Relaxed structures from a DFT study of these cases:
- the reaction Ni* + 2 Cl* + 2 PMe3(g) → NiCl2(PMe3)2(g) at the added Ni atom (originally bonded to 4 Cl) on NiCl2(10-14) with one added NiCl2 unit
- the reaction Ni(PMe3)* + PMe3(g) → Ni(PMe3)2* at the added Ni atom (originally bonded to 4 Cl) on NiCl2(10-14) with one added NiCl2 unit
- the added Ni atom (originally bonded to 4 Cl) carrying 2 PMe3 on NiCl2(10-14) with one added NiCl2 unit
- the added Ni atom (originally bonded to 4 Cl) carrying 1 PMe3 on NiCl2(10-14) with one added NiCl2 unit
- the etch reaction NiCl2(s) + 2 PMe3(g) → NiCl2(PMe3)2(g) of bulk NiCl2 (R-3m)
- the reaction Ni* + 2 Cl* → NiCl2(g) at the added Ni atom (originally bonded to 4 Cl) on NiCl2(10-14) with one added NiCl2 unit
- the reaction Ni(PMe3)2* + 2 Cl* → NiCl2(PMe3)2(g) at the added Ni atom (originally bonded to 4 Cl) on NiCl2(10-14) with one added NiCl2 unit

They can include metastable forms and reference structures, such as a clean host or a free molecule. Learned potentials proposed many of the starting structures, and made any amorphous part.

A slab (C6Cl50H18Ni25P2, net moment 50 μB), relaxed in r2SCAN+rVV10 with the first 18 atoms held:
101
Lattice="12.4831 0 0 -4.6805 11.5724 0 0 0 30" pbc="T T F"
Cl 9.55 1.821 6
Cl 6.689 3.749 6
Cl 3.828 5.678 6
Cl 0.968 7.607 6
Cl -1.893 9.536 6
Cl 7.73 11.464 6
Cl 4.924 1.132 6.312
Cl 2.064 3.06 6.312
Cl -0.797 4.989 6.312
Cl 8.825 6.918 6.312
Cl 5.965 8.847 6.312
Cl 3.104 10.775 6.312
Ni 7.295 1.563 6.384
Ni 4.435 3.492 6.384
Ni 1.574 5.42 6.384
Ni -1.287 7.349 6.384
Ni 8.336 9.278 6.384
Ni 5.475 11.207 6.384
Cl 2.526 0.641 8.74
Ni 4.873 1.053 8.712
Cl 7.229 1.465 8.704
Ni 2 2.972 8.712
Cl 4.364 3.387 8.702
Ni -0.867 4.898 8.734
Cl 1.494 5.311 8.7
Ni 8.766 6.819 8.734
Cl -1.361 7.239 8.703
Cl 3.549 8.369 8.739
Ni 5.906 8.754 8.712
Cl 8.265 9.164 8.7
Cl 0.698 10.292 8.741
Ni 3.05 10.699 8.712
Cl 5.405 11.102 8.702
Cl -0.356 2.573 8.759
Cl 9.274 4.497 8.807
Cl 6.42 6.421 8.758
Cl 0.146 0.149 11.119
Ni 2.484 0.577 11.121
Cl 4.83 0.974 11.106
Ni -0.39 2.501 11.149
Cl 1.968 2.897 11.091
Cl -0.887 4.839 11.13
Cl 3.986 5.978 11.118
Ni 6.365 6.363 11.148
Cl 8.718 6.778 11.13
Ni 3.505 8.306 11.121
Cl 5.849 8.697 11.091
Ni 0.653 10.225 11.118
Cl 2.992 10.629 11.106
Ni 9.237 4.443 11.237
Cl 1.14 7.887 11.154
Cl -1.698 9.8 11.154
Cl 9.742 2.122 11.293
Cl 6.895 4.041 11.293
Ni 0.052 0.014 13.421
Ni 3.895 5.843 13.422
Cl -0.332 2.375 13.529
Cl 6.228 6.37 13.527
Ni 1.069 7.767 13.463
Ni -1.782 9.69 13.464
Cl 2.435 0.459 13.551
Cl 4.443 3.641 13.647
Cl 9.214 4.409 13.642
Cl 3.414 8.216 13.552
Cl 0.591 10.134 13.551
Cl 5.608 11.268 13.645
Ni 9.789 1.998 13.715
Ni 6.765 4.04 13.714
Cl 1.648 5.586 13.865
Cl -1.172 7.519 13.912
Cl 8.462 9.408 13.866
Cl 7.432 1.769 13.984
H 5.072 0.967 15.346
H 2.886 10.854 15.354
Cl 10.1 1.912 16.069
Cl 6.572 4.302 16.068
C 5.06 0.855 16.43
C 2.778 10.802 16.437
Ni 7.98 2.582 16.474
H 2.131 9.96 16.695
H -0.165 11.517 16.693
H 4.555 1.726 16.85
H 3.77 10.655 16.865
P 6.763 0.789 17.05
H 10.527 4.727 17.146
H 9.07 5.722 17.12
C 9.7 5.097 17.753
P 8.725 3.684 18.353
H 10.089 5.687 18.585
C 6.556 0.49 18.837
H 10.665 2.372 18.904
H 6.815 5.047 18.879
H 1.268 11.172 19.013
H 7.532 0.35 19.301
H 6.066 1.348 19.298
C 9.864 2.826 19.487
C 7.507 4.449 19.471
H 9.332 2.038 20.02
H 6.94 3.675 19.989
H 10.291 3.521 20.214
H 7.999 5.085 20.21

A slab (C6Cl50H18Ni25P2, net moment 50 μB), relaxed in r2SCAN+rVV10 with the first 18 atoms held:
101
Lattice="12.4831 0 0 -4.6805 11.5724 0 0 0 30" pbc="T T F"
Cl 9.55 1.821 6
Cl 6.689 3.749 6
Cl 3.828 5.678 6
Cl 0.968 7.607 6
Cl -1.893 9.536 6
Cl 7.73 11.464 6
Cl 4.924 1.132 6.312
Cl 2.064 3.06 6.312
Cl -0.797 4.989 6.312
Cl 8.825 6.918 6.312
Cl 5.965 8.847 6.312
Cl 3.104 10.775 6.312
Ni 7.295 1.563 6.384
Ni 4.435 3.492 6.384
Ni 1.574 5.42 6.384
Ni -1.287 7.349 6.384
Ni 8.336 9.278 6.384
Ni 5.475 11.207 6.384
Cl 2.528 0.643 8.741
Ni 4.876 1.055 8.713
Cl 7.231 1.468 8.703
Ni 1.999 2.971 8.71
Cl 4.366 3.39 8.7
Ni -0.87 4.896 8.735
Cl 1.491 5.309 8.7
Ni 8.767 6.816 8.734
Cl -1.361 7.237 8.704
Cl 3.549 8.371 8.74
Ni 5.906 8.754 8.71
Cl 8.265 9.16 8.7
Ni 3.051 10.702 8.713
Cl 5.406 11.105 8.701
Cl -0.363 2.572 8.759
Cl 9.271 4.493 8.813
Cl 6.422 6.415 8.759
Cl 0.7 10.295 8.75
Cl 0.15 0.15 11.119
Ni 2.488 0.583 11.123
Cl 4.835 0.982 11.107
Ni -0.39 2.5 11.144
Cl 1.971 2.903 11.083
Cl -0.893 4.839 11.135
Cl 3.982 5.984 11.116
Ni 6.364 6.363 11.143
Cl 8.722 6.773 11.134
Ni 3.508 8.312 11.123
Cl 5.854 8.702 11.083
Ni 0.659 10.235 11.132
Cl 2.999 10.636 11.107
Ni 9.235 4.441 11.242
Cl 1.141 7.895 11.169
Cl -1.691 9.805 11.169
Cl 9.729 2.128 11.324
Cl 6.906 4.033 11.321
Ni 0.07 0.02 13.424
Ni 3.893 5.859 13.421
Cl -0.307 2.391 13.503
Cl 6.229 6.396 13.503
Ni 1.086 7.798 13.482
Cl 3.427 8.23 13.55
Ni -1.761 9.716 13.482
Cl 2.444 0.475 13.55
Cl 4.428 3.653 13.623
Cl 0.609 10.159 13.57
Cl 5.628 11.264 13.636
Ni 9.828 1.979 13.746
Ni 6.727 4.063 13.743
Cl 9.226 4.431 13.699
Cl 1.649 5.612 13.896
Cl -1.157 7.539 13.932
Cl 8.486 9.418 13.9
Cl 7.463 1.812 14.171
H 8.922 6.629 15.714
H -1.089 4.968 15.787
Cl 10.27 1.897 16.059
Cl 6.463 4.434 16.058
H 5.342 1.297 16.228
H 3.129 11.228 16.229
Ni 8.334 3.116 16.27
C 8.915 6.539 16.801
C -1.212 4.951 16.871
H 7.892 6.687 17.144
H -2.913 7.303 17.224
C 5.513 1.453 17.295
H -0.706 4.066 17.253
P 9.499 4.883 17.271
H -0.764 5.854 17.293
C 3.204 11.446 17.295
P 7.302 1.568 17.594
H 5.028 2.386 17.575
H 4.252 11.358 17.578
H 5.086 0.621 17.86
H 2.601 10.731 17.859
C 9.473 4.931 19.095
C 7.427 1.756 19.403
H 8.441 5.001 19.441
H 9.913 4.016 19.492
H 10.034 5.789 19.471
H 8.476 1.733 19.699
H 7.002 2.716 19.7
H 6.892 0.954 19.916

A slab (C6Cl50H18Ni25P2, net moment 50 μB), relaxed in r2SCAN+rVV10 with the first 18 atoms held:
101
Lattice="12.4831 0 0 -4.6805 11.5724 0 0 0 30" pbc="T T F"
Cl 9.55 1.821 6
Cl 6.689 3.749 6
Cl 3.828 5.678 6
Cl 0.968 7.607 6
Cl -1.893 9.536 6
Cl 7.73 11.464 6
Cl 4.924 1.132 6.312
Cl 2.064 3.06 6.312
Cl -0.797 4.989 6.312
Cl 8.825 6.918 6.312
Cl 5.965 8.847 6.312
Cl 3.104 10.775 6.312
Ni 7.295 1.563 6.384
Ni 4.435 3.492 6.384
Ni 1.574 5.42 6.384
Ni -1.287 7.349 6.384
Ni 8.336 9.278 6.384
Ni 5.475 11.207 6.384
Cl 2.528 0.642 8.739
Ni 4.874 1.053 8.712
Cl 7.229 1.465 8.703
Ni 2.001 2.973 8.711
Cl 4.366 3.388 8.701
Ni -0.866 4.898 8.734
Cl 1.495 5.312 8.7
Ni 8.766 6.819 8.734
Cl -1.361 7.239 8.704
Cl 3.549 8.369 8.74
Ni 5.906 8.755 8.711
Cl 8.264 9.164 8.7
Cl 0.698 10.292 8.743
Ni 3.05 10.699 8.713
Cl 5.404 11.104 8.701
Cl -0.357 2.574 8.759
Cl 9.273 4.496 8.808
Cl 6.421 6.419 8.759
Cl 0.148 0.153 11.118
Ni 2.486 0.58 11.122
Cl 4.832 0.975 11.107
Ni -0.389 2.501 11.147
Cl 1.971 2.9 11.089
Cl -0.886 4.837 11.13
Cl 3.987 5.979 11.119
Ni 6.365 6.363 11.147
Cl 8.719 6.777 11.13
Ni 3.506 8.307 11.122
Cl 5.85 8.699 11.089
Ni 0.654 10.227 11.122
Cl 2.994 10.63 11.107
Ni 9.237 4.442 11.235
Cl 1.14 7.888 11.161
Cl -1.697 9.802 11.16
Cl 9.74 2.121 11.294
Cl 6.896 4.039 11.294
Ni 0.057 0.02 13.422
Ni 3.897 5.847 13.423
Cl -0.327 2.38 13.525
Cl 6.23 6.376 13.524
Ni 1.074 7.777 13.47
Ni -1.774 9.698 13.471
Cl 2.438 0.466 13.552
Cl 4.443 3.644 13.64
Cl 9.214 4.409 13.643
Cl 3.419 8.221 13.553
Cl 0.598 10.145 13.556
Cl 5.613 11.269 13.64
Ni 9.796 1.997 13.713
Ni 6.761 4.044 13.713
Cl 1.653 5.594 13.878
Cl -1.167 7.528 13.928
Cl 8.469 9.417 13.875
Cl 7.436 1.77 14.007
H 5.083 0.963 15.432
H 2.852 10.856 15.416
Cl 10.117 1.904 16.064
Cl 6.558 4.306 16.063
C 5.09 0.882 16.519
Ni 8.007 2.615 16.46
C 2.804 10.835 16.505
H 2.181 9.995 16.822
H -0.131 11.554 16.819
H 4.593 1.766 16.922
H 3.819 10.709 16.881
H -1.924 4.782 16.969
H 9.103 5.779 16.954
P 6.806 0.834 17.106
C 9.755 5.177 17.589
P 8.799 3.792 18.278
H -2.31 5.801 18.383
H 10.766 2.522 18.83
H 6.913 5.188 18.807
C 6.644 0.575 18.904
H 1.357 11.266 19.119
H 7.633 0.44 19.343
H 6.174 1.448 19.358
C 9.971 2.984 19.415
C 7.616 4.604 19.4
H 9.462 2.207 19.985
H 7.057 3.854 19.961
H 10.403 3.709 20.108
H 8.133 5.26 20.103

A slab (C6Cl50H18Ni25P2, net moment 48 μB), relaxed in r2SCAN+rVV10 with the first 18 atoms held:
101
Lattice="12.4831 0 0 -4.6805 11.5724 0 0 0 30" pbc="T T F"
Cl 9.55 1.821 6
Cl 6.689 3.749 6
Cl 3.828 5.678 6
Cl 0.968 7.607 6
Cl -1.893 9.536 6
Cl 7.73 11.464 6
Cl 4.924 1.132 6.312
Cl 2.064 3.06 6.312
Cl -0.797 4.989 6.312
Cl 8.825 6.918 6.312
Cl 5.965 8.847 6.312
Cl 3.104 10.775 6.312
Ni 7.295 1.563 6.384
Ni 4.435 3.492 6.384
Ni 1.574 5.42 6.384
Ni -1.287 7.349 6.384
Ni 8.336 9.278 6.384
Ni 5.475 11.207 6.384
Ni 4.858 1.041 8.714
Cl 7.222 1.457 8.7
Ni 1.991 2.962 8.729
Cl 4.352 3.381 8.7
Ni -0.861 4.886 8.728
Cl 1.496 5.303 8.702
Cl 6.411 6.436 8.742
Ni 8.766 6.823 8.714
Cl -1.358 7.231 8.7
Cl 3.557 8.36 8.745
Ni 5.909 8.765 8.713
Cl 8.265 9.17 8.7
Cl 0.701 10.285 8.742
Ni 3.049 10.693 8.713
Cl 5.406 11.103 8.702
Cl 2.506 0.639 8.755
Cl -0.354 2.56 8.777
Cl 9.276 4.492 8.755
Cl 4.822 0.972 11.098
Cl 1.957 2.898 11.123
Cl 6.847 4.046 11.134
Ni 9.223 4.425 11.149
Cl -0.907 4.83 11.123
Ni 6.371 6.376 11.125
Cl 8.716 6.764 11.097
Ni 3.518 8.303 11.125
Cl 5.858 8.697 11.104
Cl -1.678 9.793 11.135
Ni 0.661 10.225 11.125
Cl 3.005 10.62 11.104
Ni 2.464 0.566 11.15
Ni -0.406 2.483 11.186
Cl 4.005 5.963 11.163
Cl 1.165 7.877 11.163
Cl 0.131 0.166 11.252
Cl 9.728 2.112 11.251
Ni 6.765 3.917 13.437
Ni -1.767 9.668 13.438
Cl 2.484 0.448 13.547
Cl 9.106 4.401 13.546
Ni 3.949 5.86 13.47
Ni 1.093 7.786 13.47
Cl -0.442 2.43 13.574
Cl 6.292 6.291 13.557
Cl 3.462 8.22 13.565
Cl 0.612 10.121 13.557
Ni 0.105 0.033 13.699
Cl 7.295 1.713 13.689
Ni 9.614 2.038 13.698
Cl 8.474 9.333 13.69
Cl 5.57 11.348 13.671
Cl 4.513 3.676 13.892
Cl 1.698 5.603 13.887
Cl -1.144 7.49 13.892
H 1.758 2.91 15.284
H -0.814 4.652 15.28
H 5.888 9.163 15.369
H 3.429 10.806 15.362
Cl 9.418 2.332 16.16
Cl -4.233 11.535 16.159
C 1.663 2.986 16.366
C -0.717 4.592 16.362
C 3.52 10.86 16.446
Ni 11.177 1.151 16.462
C 5.888 9.266 16.453
H 2.118 3.924 16.692
H -0.022 5.365 16.694
H 7.692 0.188 16.787
H 2.183 2.142 16.817
P -0.086 2.962 16.848
H -1.698 4.756 16.806
H 6.908 9.131 16.809
H 5.236 8.507 16.89
H 3.057 9.978 16.893
P 5.275 10.913 16.908
C -0.013 3.075 18.669
C 5.223 10.845 18.733
H 0.574 3.943 18.976
H 9.448 0.186 19.117
H 0.444 2.171 19.072
H -1.024 3.165 19.069
H 4.645 9.984 19.075
H 6.239 10.772 19.122

A slab (C6Cl50H18Ni25P2, net moment 48 μB), relaxed in r2SCAN+rVV10 with the first 18 atoms held:
101
Lattice="12.4831 0 0 -4.6805 11.5724 0 0 0 30" pbc="T T F"
Cl 9.55 1.821 6
Cl 6.689 3.749 6
Cl 3.828 5.678 6
Cl 0.968 7.607 6
Cl -1.893 9.536 6
Cl 7.73 11.464 6
Cl 4.924 1.132 6.312
Cl 2.064 3.06 6.312
Cl -0.797 4.989 6.312
Cl 8.825 6.918 6.312
Cl 5.965 8.847 6.312
Cl 3.104 10.775 6.312
Ni 7.295 1.563 6.384
Ni 4.435 3.492 6.384
Ni 1.574 5.42 6.384
Ni -1.287 7.349 6.384
Ni 8.336 9.278 6.384
Ni 5.475 11.207 6.384
Ni 4.86 1.044 8.714
Cl 7.223 1.459 8.701
Ni 1.994 2.966 8.728
Cl 4.355 3.383 8.701
Ni -0.859 4.89 8.728
Cl 1.498 5.308 8.704
Cl 6.412 6.437 8.742
Ni 8.768 6.826 8.714
Cl -1.358 7.235 8.701
Cl 3.558 8.363 8.746
Ni 5.91 8.768 8.713
Cl 8.266 9.172 8.702
Cl 0.703 10.287 8.742
Ni 3.051 10.696 8.713
Cl 5.407 11.106 8.704
Cl 2.508 0.642 8.757
Cl -0.352 2.564 8.78
Cl 9.277 4.495 8.758
Ni 2.465 0.568 11.15
Cl 4.821 0.972 11.098
Cl 1.96 2.902 11.123
Cl 6.845 4.048 11.133
Cl -0.906 4.834 11.123
Ni 6.37 6.377 11.125
Cl 8.715 6.764 11.098
Ni 3.517 8.304 11.126
Cl 5.859 8.696 11.104
Cl -1.676 9.793 11.132
Ni 0.662 10.225 11.125
Cl 3.003 10.622 11.104
Ni -0.406 2.486 11.187
Ni 9.224 4.427 11.151
Cl 4.004 5.962 11.161
Cl 1.164 7.877 11.161
Cl 0.133 0.168 11.252
Cl 9.727 2.117 11.251
Ni 6.764 3.918 13.437
Ni -1.766 9.667 13.436
Cl 2.486 0.446 13.546
Cl 9.104 4.402 13.547
Ni 3.948 5.862 13.47
Ni 1.092 7.787 13.469
Cl -0.443 2.43 13.573
Cl 6.292 6.292 13.557
Cl 3.461 8.221 13.564
Cl 0.612 10.121 13.557
Ni 0.102 0.029 13.696
Cl 7.29 1.715 13.687
Ni 9.612 2.035 13.697
Cl 8.477 9.33 13.683
Cl 5.567 11.344 13.666
Cl 4.511 3.678 13.89
Cl 1.697 5.604 13.887
Cl -1.145 7.489 13.89
H 1.75 2.944 15.276
H -0.813 4.647 15.305
H 5.856 9.151 15.34
H 3.416 10.867 15.371
Cl 9.42 2.316 16.153
Cl -4.23 11.518 16.16
C 1.665 2.975 16.361
C -0.715 4.576 16.387
C 5.881 9.25 16.425
Ni 11.179 1.134 16.461
C 3.52 10.857 16.455
H 2.127 3.896 16.722
H -0.02 5.347 16.727
H 2.184 2.11 16.772
H -1.696 4.734 16.833
H 6.908 9.112 16.757
H 7.692 0.161 16.855
P -0.081 2.942 16.854
H 5.238 8.489 16.873
H 3.066 9.948 16.855
P 5.279 10.895 16.902
C 0.003 3.034 18.676
C 5.242 10.803 18.727
H 0.59 3.9 18.99
H 9.486 0.147 19.128
H 0.466 2.126 19.064
H -1.005 3.115 19.082
H 4.651 9.948 19.062
H 6.26 10.706 19.106

A slab (C6Cl50H18Ni25P2, net moment 48 μB), relaxed in r2SCAN+rVV10 with the first 18 atoms held:
101
Lattice="12.4831 0 0 -4.6805 11.5724 0 0 0 30" pbc="T T F"
Cl 9.55 1.821 6
Cl 6.689 3.749 6
Cl 3.828 5.678 6
Cl 0.968 7.607 6
Cl -1.893 9.536 6
Cl 7.73 11.464 6
Cl 4.924 1.132 6.312
Cl 2.064 3.06 6.312
Cl -0.797 4.989 6.312
Cl 8.825 6.918 6.312
Cl 5.965 8.847 6.312
Cl 3.104 10.775 6.312
Ni 7.295 1.563 6.384
Ni 4.435 3.492 6.384
Ni 1.574 5.42 6.384
Ni -1.287 7.349 6.384
Ni 8.336 9.278 6.384
Ni 5.475 11.207 6.384
Ni 4.86 1.044 8.715
Cl 7.222 1.46 8.702
Ni 1.995 2.965 8.729
Cl 4.355 3.383 8.701
Ni -0.857 4.888 8.729
Cl 1.497 5.307 8.703
Cl 6.416 6.435 8.743
Ni 8.77 6.823 8.714
Cl -1.359 7.236 8.701
Cl 3.562 8.36 8.746
Ni 5.912 8.767 8.713
Cl 8.265 9.171 8.702
Cl 0.705 10.287 8.743
Ni 3.053 10.696 8.712
Cl 5.407 11.106 8.704
Cl 2.51 0.641 8.757
Cl -0.349 2.561 8.78
Cl 9.281 4.492 8.756
Cl 4.822 0.97 11.099
Cl 1.965 2.901 11.124
Cl 6.842 4.049 11.135
Ni 9.227 4.425 11.149
Cl -0.901 4.832 11.124
Ni 6.371 6.375 11.127
Cl 8.72 6.76 11.098
Ni 3.517 8.303 11.125
Cl 5.862 8.693 11.105
Cl -1.677 9.794 11.136
Ni 0.663 10.225 11.127
Cl 3.006 10.62 11.103
Ni 2.464 0.568 11.153
Ni -0.403 2.486 11.188
Cl 4.002 5.963 11.162
Cl 1.162 7.878 11.161
Cl 0.135 0.17 11.252
Cl 9.726 2.116 11.254
Ni 6.764 3.919 13.439
Ni -1.768 9.672 13.439
Cl 9.105 4.405 13.545
Ni 3.949 5.861 13.469
Ni 1.093 7.792 13.472
Cl 2.485 0.449 13.553
Cl -0.441 2.43 13.574
Cl 6.292 6.293 13.557
Cl 3.462 8.223 13.564
Cl 0.613 10.124 13.559
Ni 0.101 0.032 13.701
Cl 7.29 1.715 13.689
Ni 9.611 2.042 13.695
Cl 8.474 9.333 13.689
Cl 5.567 11.349 13.671
Cl 4.514 3.676 13.894
Cl 1.696 5.608 13.884
Cl -1.143 7.494 13.888
H 1.755 2.921 15.28
H -0.79 4.658 15.286
H 3.442 10.734 15.307
H 5.977 9.184 15.433
Cl 9.414 2.359 16.165
Cl -4.26 11.526 16.159
C 1.666 2.971 16.364
C -0.7 4.594 16.369
C 3.493 10.877 16.385
Ni 11.161 1.16 16.463
C 5.861 9.286 16.511
H 7.668 0.236 16.631
H 2.133 3.894 16.712
H -0.001 5.361 16.708
H 2.176 2.109 16.791
H -1.682 4.763 16.807
P -0.082 2.958 16.851
H 5.154 8.536 16.872
H 2.999 10.04 16.885
P 5.231 10.942 16.906
H 6.834 9.134 16.974
C -0.005 3.065 18.671
C 5.111 10.919 18.729
H 0.593 3.926 18.98
H 9.304 0.261 19.069
H 0.443 2.155 19.072
H -1.014 3.166 19.072
H 4.535 10.056 19.072
H 6.112 10.877 19.161

A slab (C6Cl50H18Ni25P2, net moment 48 μB), relaxed in r2SCAN+rVV10 with the first 18 atoms held:
101
Lattice="12.4831 0 0 -4.6805 11.5724 0 0 0 30" pbc="T T F"
Cl 9.55 1.821 6
Cl 6.689 3.749 6
Cl 3.828 5.678 6
Cl 0.968 7.607 6
Cl -1.893 9.536 6
Cl 7.73 11.464 6
Cl 4.924 1.132 6.312
Cl 2.064 3.06 6.312
Cl -0.797 4.989 6.312
Cl 8.825 6.918 6.312
Cl 5.965 8.847 6.312
Cl 3.104 10.775 6.312
Ni 7.295 1.563 6.384
Ni 4.435 3.492 6.384
Ni 1.574 5.42 6.384
Ni -1.287 7.349 6.384
Ni 8.336 9.278 6.384
Ni 5.475 11.207 6.384
Ni 4.86 1.043 8.713
Cl 7.225 1.459 8.702
Ni 1.993 2.965 8.726
Cl 4.354 3.381 8.701
Ni -0.86 4.89 8.727
Cl 1.498 5.307 8.704
Cl 6.41 6.439 8.741
Ni 8.768 6.825 8.712
Cl -1.355 7.235 8.701
Cl 3.557 8.363 8.744
Ni 5.911 8.768 8.712
Cl 8.265 9.173 8.702
Cl 0.702 10.287 8.741
Ni 3.05 10.696 8.711
Cl 5.408 11.103 8.704
Cl 2.505 0.64 8.755
Cl -0.353 2.563 8.777
Cl 9.276 4.493 8.754
Ni 2.463 0.565 11.148
Cl 4.819 0.972 11.096
Cl 1.959 2.901 11.12
Cl 6.841 4.048 11.13
Ni 9.222 4.424 11.147
Cl -0.908 4.831 11.12
Ni 6.371 6.376 11.123
Cl 8.714 6.762 11.094
Ni 3.517 8.303 11.124
Cl 5.858 8.695 11.104
Cl -1.675 9.789 11.13
Ni 0.661 10.224 11.124
Cl 3.004 10.619 11.102
Cl 0.132 0.167 11.249
Cl 9.725 2.113 11.248
Ni -0.407 2.483 11.186
Cl 4.004 5.962 11.16
Cl 1.165 7.875 11.16
Ni 6.762 3.916 13.434
Ni -1.767 9.667 13.433
Cl 2.485 0.445 13.544
Cl 9.103 4.4 13.544
Ni 3.948 5.86 13.47
Ni 1.091 7.787 13.469
Cl -0.443 2.429 13.572
Cl 6.29 6.29 13.557
Cl 3.461 8.219 13.562
Cl 0.614 10.12 13.554
Ni 0.102 0.029 13.695
Cl 7.287 1.712 13.681
Ni 9.61 2.034 13.693
Cl 8.475 9.328 13.684
Cl 5.568 11.344 13.664
Cl 4.51 3.676 13.888
Cl 1.697 5.603 13.883
Cl -1.144 7.489 13.888
H 1.75 2.921 15.296
H -0.791 4.65 15.277
H 5.892 9.159 15.342
H 3.42 10.838 15.351
Cl 9.407 2.315 16.156
Cl -4.237 11.527 16.156
C 1.652 2.98 16.379
C -0.728 4.582 16.361
C 5.885 9.252 16.427
C 3.515 10.847 16.436
Ni 11.169 1.137 16.459
H 2.106 3.912 16.721
H -0.049 5.357 16.722
H 7.683 0.156 16.816
H 2.168 2.129 16.818
H -1.724 4.736 16.774
H 6.902 9.113 16.788
H 3.06 9.943 16.847
P -0.1 2.952 16.852
H 5.23 8.488 16.852
P 5.271 10.894 16.897
C -0.039 3.064 18.673
C 5.219 10.805 18.721
H 0.548 3.93 18.984
H 9.45 0.143 19.118
H 0.413 2.158 19.079
H -1.052 3.157 19.065
H 4.633 9.943 19.05
H 6.234 10.718 19.11

A molecule (C6Cl2H18NiP2), relaxed in r2SCAN+rVV10:
29
C6Cl2H18NiP2
Ni -0.002 -0.001 -0.001
Cl 0.283 -1.774 1.19
Cl -0.288 1.77 -1.193
P -1.465 0.65 1.494
C -2.846 -0.513 1.708
C -0.764 0.807 3.165
C -2.308 2.242 1.255
H -2.445 -1.495 1.951
H -3.515 -0.174 2.501
H -3.405 -0.585 0.774
H 0.004 1.581 3.161
H -0.305 -0.139 3.445
H -1.54 1.076 3.884
H -3 2.426 2.08
H -1.571 3.041 1.203
H -2.849 2.231 0.311
P 1.463 -0.651 -1.495
C 0.769 -0.804 -3.169
C 2.305 -2.243 -1.257
C 2.846 0.513 -1.701
H 0 -1.577 -3.17
H 1.548 -1.072 -3.886
H 0.312 0.143 -3.449
H 1.568 -3.044 -1.214
H 3.004 -2.424 -2.077
H 2.839 -2.236 -0.308
H 2.445 1.496 -1.941
H 3.401 0.58 -0.766
H 3.517 0.177 -2.494

A molecule (C6Cl2H18NiP2, net moment 2 μB), relaxed in r2SCAN+rVV10:
29
C6Cl2H18NiP2
Ni -0.539 0.277 1.345
Cl 0.929 -0.292 2.879
Cl -2.561 1.125 1.196
P 0.656 1.676 0.101
C 1.097 3.124 1.107
C 2.258 1.076 -0.516
C -0.16 2.39 -1.358
H 1.666 2.784 1.973
H 0.181 3.598 1.463
H 1.684 3.845 0.535
H 2.842 1.883 -0.963
H 2.809 0.64 0.318
H 2.096 0.301 -1.267
H -0.373 1.605 -2.084
H 0.459 3.156 -1.829
H -1.11 2.821 -1.041
P -0.778 -1.613 0.203
C 0.699 -2.652 0.001
C -1.949 -2.685 1.087
C -1.485 -1.487 -1.468
H 1.142 -2.811 0.984
H 1.433 -2.136 -0.619
H 0.454 -3.612 -0.458
H -2.095 -3.633 0.566
H -2.9 -2.16 1.179
H -1.564 -2.875 2.09
H -1.722 -2.471 -1.878
H -0.775 -0.991 -2.131
H -2.391 -0.882 -1.416
